Relaxed structures from a DFT study of these cases:
- the reaction O-H* + MoO2Cl2 → O-MoO2Cl* + HCl at a full inhibitor layer of butanethiol (bound by BuSH + OH* → C4H9S* + H2O; 2.7 per nm²), less one molecule per cell, on amorphous TiO2 with 4.1 OH per nm²
- MoO2Cl2 adsorbed on a full inhibitor layer of butanethiol (bound by BuSH + OH* → C4H9S* + H2O; 2.7 per nm²), less one molecule per cell, on amorphous TiO2 with 4.1 OH per nm²
- the reaction [C4H9S]* + MoO2Cl2 → Cl* + [C4H9S]MoO2Cl at a full inhibitor layer of butanethiol (bound by BuSH + OH* → C4H9S* + H2O; 2.7 per nm²), less one molecule per cell, on amorphous TiO2 with 4.1 OH per nm²
- the reaction O-H* + MoO2Cl2 → O-MoO2Cl* + HCl at a full inhibitor layer of butanethiol (bound by BuSH + OH* → C4H9S* + H2O; 2.7 per nm²) on amorphous TiO2 with 4.1 OH per nm²
- MoO2Cl2 adsorbed on a full inhibitor layer of butanethiol (bound by BuSH + OH* → C4H9S* + H2O; 2.7 per nm²) on amorphous TiO2 with 4.1 OH per nm²
- the reaction [C4H9S]* + MoO2Cl2 → Cl* + [C4H9S]MoO2Cl at a full inhibitor layer of butanethiol (bound by BuSH + OH* → C4H9S* + H2O; 2.7 per nm²) on amorphous TiO2 with 4.1 OH per nm²

They can include metastable forms and reference structures, such as a clean host or a free molecule. Learned potentials proposed many of the starting structures, and made any amorphous part.

A slab (C12H30O72S3Ti36), relaxed in r2SCAN+rVV10 with the first 47 atoms held:
153
Lattice="13 0 0 -6.5 11.2583 0 0 0 27.5" pbc="T T F"
O 7.145 3.862 6
O -3.152 5.491 6.403
O 4.19 3.112 6.476
O 3.922 0.177 6.751
Ti 8.773 4.061 6.781
O -2.293 8.465 6.923
O 9.6 2.466 7.042
Ti 5.65 3.967 7.069
Ti -2.344 6.75 7.476
Ti 3.905 1.723 7.724
O 5.365 5.664 7.66
Ti -2.189 10.043 7.885
O -0.652 6.258 7.987
Ti 9.406 1.253 8.396
O 8.118 4.448 8.43
O 4.618 8.38 8.356
O 4.009 11.092 8.418
O 5.609 2.754 8.466
O 7.615 0.843 8.588
O 2.293 1.978 8.579
O -0.467 9.516 8.633
O -3.709 9.711 8.83
Ti 5.281 6.845 9.042
O 4.681 0.531 9.054
O -3.212 6.684 9.059
O 7.301 7.459 9.077
O 1.489 4.777 9.332
O 6.505 10.214 9.357
Ti 4.756 9.804 9.48
Ti 6.247 1.338 9.596
Ti 8.244 5.801 9.605
Ti 0.101 5.889 9.558
Ti -5.105 9.102 9.731
O 9.809 2.031 9.945
O 3.756 6.204 9.909
Ti 1.299 1.832 10.098
Ti 0.307 9.35 10.187
O 2.165 9.78 10.227
O -0.526 1.768 10.281
O 6.402 5.481 10.282
O 0.693 7.411 10.531
Ti 2.87 4.807 10.566
O -1.097 5.112 10.661
O 4.293 3.589 10.766
O 5.373 8.192 10.752
O -0.17 11.157 10.923
O 1.778 0.325 10.963
O 6.785 2.58 11.077
Ti 10.991 1.419 11.196
O 8.911 5.043 11.157
O 1.804 3.087 11.332
O -1.361 8.969 11.321
O 4.381 10.725 11.253
O -4.423 8.725 11.429
Ti 5.801 4.265 11.452
Ti -2.442 4.932 11.837
Ti 2.674 10.13 11.942
O 1.96 5.517 12.104
O 8.778 0.701 12.194
O 10.695 3.039 12.167
O 4.675 5.623 12.337
Ti 1.535 7.311 12.288
O 3.142 8.161 12.35
Ti -2.872 8.561 12.301
Ti 5.089 7.536 12.385
O 0.948 9.342 12.439
O -2.423 6.761 12.512
Ti 2.182 0.099 12.727
Ti 7.447 1.835 12.677
Ti -0.74 10.397 12.663
O -2.702 10.547 12.741
O 6.81 6.972 13.002
O 11.938 1.175 13.066
Ti 1.9 3.418 13.206
O 6.274 3.918 13.337
O 6.221 0.767 13.446
O 5.532 9.015 13.47
O 2.27 1.666 13.551
O -5.535 10.363 13.655
O -2.12 4.758 13.776
Ti -1.439 2.975 13.89
O 0.558 6.92 13.877
O 0.293 3.621 13.952
H 0.283 5.994 13.98
Ti 7.336 8.332 14.033
Ti 5.525 10.849 13.981
O 8.331 2.64 14.111
O -3.738 8.185 14.051
O -1.051 9.302 14.135
O 3.611 10.54 14.125
Ti 4.751 5.041 14.171
O 3.231 4.091 14.25
Ti -2.862 6.435 14.407
O 4.31 6.799 14.558
H 7.078 0.333 14.965
Ti 7.463 4.228 15.036
O 8.612 5.591 14.987
O 10.698 2.438 15.358
Ti -0.265 8.256 15.357
O 7.874 0.332 15.526
O -1.571 6.87 15.512
O 1.479 8.875 15.482
O 5.926 4.971 15.619
H 4.575 2.301 15.69
O 6.766 7.978 15.698
Ti 2.786 10.073 15.696
Ti 8.984 1.895 15.792
H -4.674 10.472 15.811
H 2.141 1.749 15.917
S 12.708 0.321 16.082
Ti 5.023 7.502 16.111
H -2.498 11.22 16.179
H 0.104 4.798 16.305
O 4.077 8.985 16.436
O 8.066 3.219 16.514
C -5.096 11.112 16.587
C 4.665 1.93 16.716
C 2.269 1.094 16.781
H 1.832 6.662 16.82
H -3.05 8.65 16.811
O 9.74 0.38 16.901
C 3.747 0.732 16.917
H 5.706 1.656 16.896
H 10.687 0.403 17.132
H 0.194 3.274 17.183
H 2.439 4.338 17.237
C 0.278 4.357 17.291
H 4.42 2.757 17.388
H 8.412 6.874 17.527
S -0.765 9.087 17.458
H -5.189 10.516 17.497
H 1.932 1.658 17.656
C 1.637 4.777 17.839
C -2.511 8.618 17.761
H 3.936 0.282 17.895
H -0.531 4.696 17.944
C 1.784 6.294 17.855
H -2.134 6.509 17.853
S 4.588 6.215 17.969
H 0.889 6.743 18.302
C -2.675 7.263 18.429
H -2.923 9.407 18.394
C 8.854 6.863 18.53
H 9.193 4.725 18.568
C 2.984 6.831 18.621
H 2.998 7.921 18.614
H 1.765 4.389 18.857
H 8.305 7.613 19.11
H 7.618 5.205 19.193
C 8.672 5.487 19.153
H -2.22 7.289 19.425
H 2.95 6.497 19.661
H 9.07 5.459 20.171

A slab (C12Cl2H30MoO74S3Ti36), relaxed in r2SCAN+rVV10 with the first 47 atoms held:
158
Lattice="13 0 0 -6.5 11.2583 0 0 0 27.5" pbc="T T F"
O 7.145 3.862 6
O -3.152 5.491 6.403
O 4.19 3.112 6.476
O 3.922 0.177 6.751
Ti 8.773 4.061 6.781
O -2.293 8.465 6.923
O 9.6 2.466 7.042
Ti 5.65 3.967 7.069
Ti -2.344 6.75 7.476
Ti 3.905 1.723 7.724
O 5.365 5.664 7.66
Ti -2.189 10.043 7.885
O -0.652 6.258 7.987
Ti 9.406 1.253 8.396
O 8.118 4.448 8.43
O 4.618 8.38 8.356
O 4.009 11.092 8.418
O 5.609 2.754 8.466
O 7.615 0.843 8.588
O 2.293 1.978 8.579
O -0.467 9.516 8.633
O -3.709 9.711 8.83
Ti 5.281 6.845 9.042
O 4.681 0.531 9.054
O -3.212 6.684 9.059
O 7.301 7.459 9.077
O 1.489 4.777 9.332
O 6.505 10.214 9.357
Ti 4.756 9.804 9.48
Ti 6.247 1.338 9.596
Ti 8.244 5.801 9.605
Ti 0.101 5.889 9.558
Ti -5.105 9.102 9.731
O 9.809 2.031 9.945
O 3.756 6.204 9.909
Ti 1.299 1.832 10.098
Ti 0.307 9.35 10.187
O 2.165 9.78 10.227
O -0.526 1.768 10.281
O 6.402 5.481 10.282
O 0.693 7.411 10.531
Ti 2.87 4.807 10.566
O -1.097 5.112 10.661
O 4.293 3.589 10.766
O 5.373 8.192 10.752
O -0.17 11.157 10.923
O 1.778 0.325 10.963
O 6.796 2.547 11.122
Ti 10.982 1.429 11.207
O 8.881 5.043 11.16
O 1.806 3.094 11.319
O -1.367 8.992 11.268
O 4.391 10.725 11.264
Ti 5.814 4.231 11.424
O -4.41 8.829 11.459
Ti -2.457 4.962 11.817
Ti 2.685 10.118 11.951
O 10.674 3.07 12.147
O 1.936 5.515 12.095
O 8.839 0.727 12.214
O 4.642 5.582 12.276
Ti 1.528 7.305 12.285
O 3.13 8.152 12.307
Ti -2.821 8.626 12.31
Ti 5.087 7.504 12.367
O 0.944 9.353 12.441
O -2.451 6.802 12.466
Ti 2.151 0.065 12.733
Ti 7.53 1.848 12.744
Ti -0.707 10.447 12.655
O -2.664 10.647 12.731
O 6.806 6.947 12.965
O 11.837 1.197 13.121
Ti 1.837 3.403 13.187
O 6.203 3.902 13.345
O 5.538 8.989 13.406
O 2.191 1.653 13.524
O 6.405 0.683 13.557
O -2.143 4.808 13.735
O -5.579 10.397 13.734
Ti -1.493 3.013 13.883
O 0.231 3.631 13.943
O 0.574 6.905 13.895
H 0.314 5.977 14.009
O -3.748 8.218 14.042
Ti 7.331 8.337 13.987
O -1.169 9.148 13.965
Ti 5.408 10.802 13.951
Ti 4.66 5.016 14.077
O 3.567 10.41 14.097
O 8.336 2.735 14.157
O 3.15 4.064 14.24
Ti -2.871 6.486 14.36
O 4.23 6.76 14.428
Ti 7.399 4.352 14.942
O 8.602 5.66 14.915
H 7.539 0.38 15.192
Ti -0.347 8.253 15.281
O 10.681 2.681 15.446
O 1.409 8.939 15.412
O 5.871 5.202 15.53
O -1.58 6.865 15.512
H 4.077 2.129 15.573
O 6.787 7.937 15.642
O 8.335 0.454 15.751
H 1.621 1.505 15.777
Ti 2.86 9.841 15.769
Ti 9.026 2.215 16.021
Ti 5.124 7.185 16.022
S 12.184 0.153 16.169
H -5.216 10.228 16.179
H 0.497 4.539 16.329
O 4.077 8.622 16.306
H -3.013 11.088 16.255
O 7.871 3.485 16.493
C 4.168 1.83 16.62
C 1.756 1.013 16.742
H -3.164 8.647 16.726
H 5.206 1.543 16.809
C -5.626 11.028 16.79
C 3.233 0.665 16.92
H 1.956 6.573 16.885
H 3.948 2.704 17.238
S -0.888 9.201 17.328
C 0.262 4.516 17.396
H 1.436 1.727 17.507
H 8.366 6.862 17.514
H -0.061 3.501 17.638
H -0.589 5.181 17.559
C -2.612 8.665 17.668
O 9.607 1.736 17.811
H -2.165 6.574 17.818
O 2.68 10.273 17.765
H -5.76 10.643 17.802
H 3.411 0.307 17.938
H 2.325 4.313 17.991
S 4.608 6.058 17.985
C 1.838 6.408 17.965
C 1.466 4.952 18.221
H 1.015 7.057 18.292
H -3.047 9.455 18.282
C -2.72 7.328 18.38
H 9.21 4.764 18.549
C 8.824 6.885 18.509
H 3.235 7.943 18.594
C 3.11 6.864 18.67
Mo 9.731 0.276 18.843
H 8.257 7.623 19.087
H 7.645 5.2 19.226
C 8.688 5.513 19.157
H 1.256 4.821 19.289
H -2.252 7.398 19.369
H 3.081 6.594 19.728
Cl 5.2 10.811 19.714
H 10.127 3.661 19.906
O 8.605 0.355 20.079
H 9.109 5.521 20.167
Cl 10.882 2.801 20.501

A slab (C12ClH29MoO74S3Ti36), relaxed in r2SCAN+rVV10 with the first 47 atoms held:
156
Lattice="13 0 0 -6.5 11.2583 0 0 0 27.5" pbc="T T F"
O 7.145 3.862 6
O -3.152 5.491 6.403
O 4.19 3.112 6.476
O 3.922 0.177 6.751
Ti 8.773 4.061 6.781
O -2.293 8.465 6.923
O 9.6 2.466 7.042
Ti 5.65 3.967 7.069
Ti -2.344 6.75 7.476
Ti 3.905 1.723 7.724
O 5.365 5.664 7.66
Ti -2.189 10.043 7.885
O -0.652 6.258 7.987
Ti 9.406 1.253 8.396
O 8.118 4.448 8.43
O 4.618 8.38 8.356
O 4.009 11.092 8.418
O 5.609 2.754 8.466
O 7.615 0.843 8.588
O 2.293 1.978 8.579
O -0.467 9.516 8.633
O -3.709 9.711 8.83
Ti 5.281 6.845 9.042
O 4.681 0.531 9.054
O -3.212 6.684 9.059
O 7.301 7.459 9.077
O 1.489 4.777 9.332
O 6.505 10.214 9.357
Ti 4.756 9.804 9.48
Ti 6.247 1.338 9.596
Ti 8.244 5.801 9.605
Ti 0.101 5.889 9.558
Ti -5.105 9.102 9.731
O 9.809 2.031 9.945
O 3.756 6.204 9.909
Ti 1.299 1.832 10.098
Ti 0.307 9.35 10.187
O 2.165 9.78 10.227
O -0.526 1.768 10.281
O 6.402 5.481 10.282
O 0.693 7.411 10.531
Ti 2.87 4.807 10.566
O -1.097 5.112 10.661
O 4.293 3.589 10.766
O 5.373 8.192 10.752
O -0.17 11.157 10.923
O 1.778 0.325 10.963
O 6.798 2.547 11.12
Ti 10.982 1.43 11.207
O 8.882 5.046 11.162
O 1.808 3.094 11.317
O -1.366 8.993 11.271
O 4.394 10.727 11.268
Ti 5.816 4.228 11.421
O -4.411 8.827 11.459
Ti -2.457 4.965 11.818
Ti 2.682 10.121 11.952
O 10.673 3.073 12.147
O 1.935 5.512 12.096
O 8.838 0.729 12.212
O 4.643 5.579 12.274
Ti 1.529 7.307 12.285
O 3.131 8.15 12.304
Ti -2.822 8.627 12.308
Ti 5.088 7.5 12.365
O 0.947 9.351 12.44
O -2.444 6.805 12.468
Ti 2.15 0.067 12.734
Ti 7.53 1.851 12.744
Ti -0.708 10.448 12.66
O -2.664 10.648 12.729
O 6.807 6.949 12.96
O 11.83 1.201 13.125
Ti 1.835 3.407 13.184
O 6.205 3.896 13.341
O 5.538 8.988 13.405
O 2.19 1.656 13.52
O 6.408 0.685 13.56
O -2.141 4.811 13.737
O -5.581 10.4 13.736
Ti -1.498 3.016 13.885
O 0.226 3.628 13.937
O 0.583 6.914 13.9
Ti 5.399 10.799 13.941
H 0.32 5.986 14.015
O -3.744 8.222 14.041
Ti 7.334 8.339 13.983
O -1.161 9.159 13.974
Ti 4.657 5.012 14.073
O 3.56 10.406 14.09
O 8.343 2.737 14.159
O 3.146 4.063 14.243
Ti -2.864 6.492 14.361
O 4.23 6.755 14.426
Ti 7.401 4.357 14.93
O 8.602 5.665 14.897
H 7.557 0.383 15.21
Ti -0.34 8.261 15.291
O 1.415 8.952 15.425
H 4.05 2.06 15.522
O 10.681 2.694 15.458
O 5.871 5.203 15.522
O -1.572 6.871 15.512
O 6.793 7.936 15.637
O 8.354 0.463 15.767
H 1.583 1.459 15.758
Ti 2.877 9.84 15.775
Ti 9.025 2.234 16.023
Ti 5.137 7.173 16.018
S 12.145 0.143 16.169
H -5.275 10.183 16.216
H -3.064 11.029 16.219
H 0.544 4.536 16.277
O 4.084 8.61 16.294
O 7.866 3.498 16.487
C 4.147 1.764 16.569
C 1.726 0.977 16.726
H -3.155 8.595 16.741
H 5.183 1.464 16.751
C -5.673 11.005 16.805
C 3.202 0.611 16.884
H 1.989 6.57 16.855
H 3.943 2.643 17.187
C 0.299 4.505 17.342
S -0.89 9.202 17.335
H 1.431 1.706 17.487
H -0.559 5.162 17.5
H 8.461 6.719 17.508
H -0.02 3.485 17.571
C -2.602 8.634 17.683
O 2.717 10.252 17.783
H -5.814 10.649 17.826
H 3.389 0.253 17.901
O 9.576 1.78 17.851
C 1.858 6.4 17.933
H -2.085 6.561 17.871
H 2.357 4.31 17.954
S 4.63 6.063 17.992
C 1.492 4.942 18.179
H 1.028 7.043 18.252
H -3.054 9.421 18.289
C -2.678 7.303 18.41
C 8.881 6.806 18.517
H 3.239 7.94 18.582
H 9.383 4.709 18.72
C 3.119 6.861 18.655
Mo 9.691 0.306 18.838
H 8.267 7.552 19.035
H 1.275 4.806 19.245
C 8.781 5.465 19.23
H 7.751 5.106 19.255
H -2.233 7.403 19.406
H 3.076 6.589 19.712
Cl 5.211 11.253 19.801
O 8.567 0.391 20.077
H 9.141 5.539 20.26

A slab (C12Cl2H30MoO74S3Ti36), relaxed in r2SCAN+rVV10 with the first 47 atoms held:
158
Lattice="13 0 0 -6.5 11.2583 0 0 0 27.5" pbc="T T F"
O 7.145 3.862 6
O -3.152 5.491 6.403
O 4.19 3.112 6.476
O 3.922 0.177 6.751
Ti 8.773 4.061 6.781
O -2.293 8.465 6.923
O 9.6 2.466 7.042
Ti 5.65 3.967 7.069
Ti -2.344 6.75 7.476
Ti 3.905 1.723 7.724
O 5.365 5.664 7.66
Ti -2.189 10.043 7.885
O -0.652 6.258 7.987
Ti 9.406 1.253 8.396
O 8.118 4.448 8.43
O 4.618 8.38 8.356
O 4.009 11.092 8.418
O 5.609 2.754 8.466
O 7.615 0.843 8.588
O 2.293 1.978 8.579
O -0.467 9.516 8.633
O -3.709 9.711 8.83
Ti 5.281 6.845 9.042
O 4.681 0.531 9.054
O -3.212 6.684 9.059
O 7.301 7.459 9.077
O 1.489 4.777 9.332
O 6.505 10.214 9.357
Ti 4.756 9.804 9.48
Ti 6.247 1.338 9.596
Ti 8.244 5.801 9.605
Ti 0.101 5.889 9.558
Ti -5.105 9.102 9.731
O 9.809 2.031 9.945
O 3.756 6.204 9.909
Ti 1.299 1.832 10.098
Ti 0.307 9.35 10.187
O 2.165 9.78 10.227
O -0.526 1.768 10.281
O 6.402 5.481 10.282
O 0.693 7.411 10.531
Ti 2.87 4.807 10.566
O -1.097 5.112 10.661
O 4.293 3.589 10.766
O 5.373 8.192 10.752
O -0.17 11.157 10.923
O 1.778 0.325 10.963
O 6.78 2.577 11.116
Ti 10.994 1.414 11.203
O 8.905 5.039 11.154
O 4.371 10.724 11.246
O 1.799 3.093 11.332
O -1.356 8.962 11.304
O -4.431 8.731 11.438
Ti 5.796 4.272 11.46
Ti -2.444 4.923 11.831
Ti 2.677 10.104 11.926
O 1.966 5.519 12.103
O 8.808 0.674 12.249
O 10.68 3.033 12.174
O 4.668 5.631 12.33
Ti 1.54 7.316 12.271
Ti -2.861 8.558 12.282
Ti 5.111 7.56 12.394
O 3.145 8.179 12.357
O 0.941 9.333 12.418
O -2.426 6.755 12.492
Ti 2.203 0.119 12.734
Ti 7.475 1.809 12.697
Ti -0.737 10.402 12.665
O -2.685 10.548 12.725
O 6.829 6.994 12.946
O 11.921 1.17 13.081
Ti 1.905 3.439 13.209
O 6.229 3.959 13.398
O 5.574 9.075 13.405
O 6.246 0.746 13.468
O 2.325 1.699 13.541
O -5.474 10.395 13.699
O -2.087 4.768 13.759
O 0.522 6.911 13.822
Ti -1.434 2.96 13.89
H 0.203 5.997 13.902
O 0.303 3.611 13.963
O -3.698 8.182 14.035
Ti 7.384 8.376 13.951
O 8.285 2.652 14.138
O -1.039 9.31 14.139
Ti 5.509 10.863 14.061
Ti 4.75 5.063 14.155
O 3.214 4.149 14.278
Ti -2.844 6.429 14.394
O 3.692 10.582 14.364
O 4.367 6.858 14.517
H 7.119 0.261 15.033
O 8.632 5.554 14.974
Ti 7.429 4.255 15.082
Ti -0.22 8.251 15.321
O 1.547 8.885 15.347
O 10.671 2.491 15.358
O -1.539 6.873 15.484
O 7.902 0.302 15.608
O 6.846 7.954 15.596
H 4.654 2.216 15.657
O 5.906 5.143 15.664
H 1.872 6.252 15.722
Ti 8.979 1.904 15.826
H 2.209 1.68 15.87
Ti 2.783 10.03 15.918
H -4.718 10.4 15.933
S 12.735 0.394 16.121
Ti 5.173 7.35 16.096
H -2.48 11.143 16.119
O 4.31 8.89 16.399
O 8.028 3.238 16.532
H 0.059 4.83 16.509
C 4.742 1.83 16.679
H 1.574 3.974 16.741
C -5.1 11.12 16.656
C 2.334 1.063 16.762
C 1.699 6.129 16.792
C 3.798 0.651 16.872
H 5.778 1.533 16.852
H -2.973 8.502 16.912
O 9.777 0.501 16.967
C 0.984 4.823 17.103
H 10.724 0.558 17.196
H 1.112 6.971 17.176
H 4.512 2.651 17.364
S -0.672 9.039 17.447
H 2.051 1.683 17.618
S 3.352 6.213 17.58
H -5.235 10.603 17.609
H 8.626 6.662 17.721
H 3.987 0.182 17.842
H -1.884 6.386 17.829
C -2.373 8.477 17.825
O 2.322 9.324 17.887
H -1.256 3.632 18.218
H 0.1 2.537 18.449
C -2.411 7.1 18.469
Cl 5.86 7.256 18.483
H -2.784 9.227 18.506
H 9.53 4.503 18.602
C 0.625 4.644 18.573
C 9.154 6.634 18.682
Mo 3.605 8.447 18.682
C -0.335 3.481 18.787
H 0.17 5.57 18.941
H 1.536 4.496 19.16
C 9.069 5.233 19.271
H 8.635 7.345 19.332
Cl 4.973 10.191 19.308
H 8.033 4.929 19.423
H -1.875 7.13 19.423
H -0.604 3.37 19.838
H 9.584 5.178 20.233
O 2.984 7.975 20.158

A slab (C8ClH21O72S2Ti36), relaxed in r2SCAN+rVV10 with the first 47 atoms held:
140
Lattice="13 0 0 -6.5 11.2583 0 0 0 27.5" pbc="T T F"
O 7.145 3.862 6
O -3.152 5.491 6.403
O 4.19 3.112 6.476
O 3.922 0.177 6.751
Ti 8.773 4.061 6.781
O -2.293 8.465 6.923
O 9.6 2.466 7.042
Ti 5.65 3.967 7.069
Ti -2.344 6.75 7.476
Ti 3.905 1.723 7.724
O 5.365 5.664 7.66
Ti -2.189 10.043 7.885
O -0.652 6.258 7.987
Ti 9.406 1.253 8.396
O 8.118 4.448 8.43
O 4.618 8.38 8.356
O 4.009 11.092 8.418
O 5.609 2.754 8.466
O 7.615 0.843 8.588
O 2.293 1.978 8.579
O -0.467 9.516 8.633
O -3.709 9.711 8.83
Ti 5.281 6.845 9.042
O 4.681 0.531 9.054
O -3.212 6.684 9.059
O 7.301 7.459 9.077
O 1.489 4.777 9.332
O 6.505 10.214 9.357
Ti 4.756 9.804 9.48
Ti 6.247 1.338 9.596
Ti 8.244 5.801 9.605
Ti 0.101 5.889 9.558
Ti -5.105 9.102 9.731
O 9.809 2.031 9.945
O 3.756 6.204 9.909
Ti 1.299 1.832 10.098
Ti 0.307 9.35 10.187
O 2.165 9.78 10.227
O -0.526 1.768 10.281
O 6.402 5.481 10.282
O 0.693 7.411 10.531
Ti 2.87 4.807 10.566
O -1.097 5.112 10.661
O 4.293 3.589 10.766
O 5.373 8.192 10.752
O -0.17 11.157 10.923
O 1.778 0.325 10.963
O 6.783 2.587 11.067
Ti 10.99 1.413 11.193
O 8.909 5.036 11.152
O 1.802 3.087 11.333
O -1.351 8.962 11.343
O 4.382 10.72 11.252
O -4.433 8.72 11.429
Ti 5.801 4.268 11.454
Ti -2.445 4.924 11.835
Ti 2.672 10.142 11.949
O 1.968 5.515 12.105
O 8.775 0.707 12.183
O 10.7 3.034 12.164
Ti 1.538 7.309 12.285
Ti -2.88 8.549 12.293
O 4.686 5.629 12.369
Ti 5.088 7.537 12.376
O 3.15 8.148 12.369
O 0.955 9.34 12.443
O -2.434 6.751 12.51
Ti 2.186 0.089 12.724
Ti 7.44 1.845 12.672
Ti -0.737 10.392 12.679
O -2.701 10.524 12.759
O 6.819 6.974 12.998
O 11.937 1.168 13.06
Ti 1.899 3.415 13.208
O 6.303 3.911 13.323
O 6.212 0.783 13.434
O 2.26 1.658 13.543
O 5.524 9.001 13.479
O -5.545 10.355 13.633
O -2.139 4.745 13.776
Ti -1.432 2.968 13.887
O 0.542 6.916 13.859
O 0.297 3.626 13.967
H 0.262 5.992 13.962
O -3.732 8.188 14.044
Ti 7.344 8.336 14.013
Ti 5.516 10.844 13.981
O 8.338 2.616 14.118
O 3.596 10.54 14.093
O 3.254 4.065 14.237
Ti 4.777 5.006 14.196
O -0.993 9.369 14.204
Ti -2.874 6.423 14.408
O 4.353 6.746 14.691
H 7.081 0.305 14.957
O 8.595 5.589 15.001
Ti 7.483 4.188 15.053
O 10.71 2.411 15.348
Ti -0.236 8.236 15.37
O 7.88 0.294 15.514
O -1.572 6.871 15.49
O 1.531 8.802 15.5
H 4.643 2.161 15.673
O 5.913 4.825 15.654
O 6.792 7.998 15.697
Ti 2.795 10.046 15.677
Ti 9.001 1.857 15.789
H -4.689 10.416 15.803
H 2.207 1.673 15.886
S 12.729 0.342 16.059
Ti 5.088 7.533 16.171
H -2.485 11.101 16.194
O 4.166 9.041 16.384
O 8.11 3.187 16.526
C -5.094 11.072 16.573
C 4.716 1.805 16.705
C 2.305 1.03 16.761
O 9.748 0.347 16.891
C 3.772 0.63 16.918
H 5.75 1.514 16.899
H -2.978 8.598 16.879
H 10.692 0.361 17.131
H 4.478 2.646 17.36
S -0.673 8.95 17.517
H -5.21 10.485 17.486
H 1.972 1.616 17.623
H 8.438 6.833 17.568
C -2.43 8.524 17.822
H 3.94 0.192 17.905
H -2.119 6.4 17.862
Cl 4.919 6.509 18.132
C -2.63 7.159 18.459
H -2.809 9.309 18.48
H 9.155 4.662 18.617
C 8.887 6.809 18.568
H 7.598 5.198 19.24
C 8.66 5.443 19.198
H 8.368 7.579 19.151
H -2.164 7.148 19.449
H 9.059 5.408 20.215
